Relaxed point defects in NaScSe2 (R-3m)

Each is one defect in a periodic cell, named by the atoms that it adds and removes. Nearby atoms may have rearranged, and its site needn't be the most stable one. Unless it was free, the lattice is the bulk crystal's, which may come from another functional.

One interstitial H atom (HNa12Sc12Se24, charge +1), loosely relaxed in r2SCAN+rVV10:
49
Lattice="-7.8217 2.2579 -6.828 -1.9554 -7.9027 -6.828 -9.7771 1.129 6.828" pbc="T T T"
Sc -9.772 -3.279 -10.313
Se -9.752 -5.559 -8.658
Se -5.935 -5.643 -8.734
Se -11.723 -2.243 -8.749
Se -7.829 -2.241 -8.74
H -11.297 -5.655 -8.578
Na -9.773 -1.125 -6.865
Na -15.631 -4.483 -6.832
Na -11.783 -4.384 -6.703
Na -7.771 -4.445 -6.747
Se -11.777 -0.029 -4.993
Se -7.81 0.004 -4.963
Se -7.808 -6.77 -4.927
Se -3.887 -6.771 -4.945
Se -17.614 -3.38 -4.915
Se -13.712 -3.371 -4.901
Se -9.773 -3.367 -4.921
Se -5.833 -3.369 -4.922
Sc -9.858 1.039 -3.611
Sc -5.787 1.07 -3.523
Sc -13.68 -5.629 -3.399
Sc -9.761 -5.634 -3.421
Sc -5.851 -5.632 -3.438
Sc -11.742 -2.268 -3.4
Sc -7.81 -2.263 -3.419
Sc -15.655 -2.245 -3.401
Sc -3.898 -2.237 -3.406
Sc -13.704 1.129 -3.428
Se -11.727 -4.503 -1.9
Se -7.804 -4.513 -1.912
Se -13.679 -1.111 -1.904
Se -9.757 -1.083 -1.945
Se -5.87 -1.099 -1.92
Se -1.946 -1.105 -1.899
Se -15.606 2.27 -1.904
Se -11.652 2.258 -1.924
Na -11.709 -6.755 -0.026
Na -13.696 -3.383 -0.024
Na -9.765 -3.371 -0.023
Na -5.899 -3.389 -0.034
Na -15.63 0.002 -0.03
Na -11.704 0.015 -0.031
Na -7.808 -0.01 0.027
Na -3.914 0.018 -0.021
Se -11.724 -2.208 1.872
Se -7.825 -2.248 1.906
Se -13.655 1.135 1.864
Se -9.777 1.16 1.898
Sc -9.769 -1.093 3.416
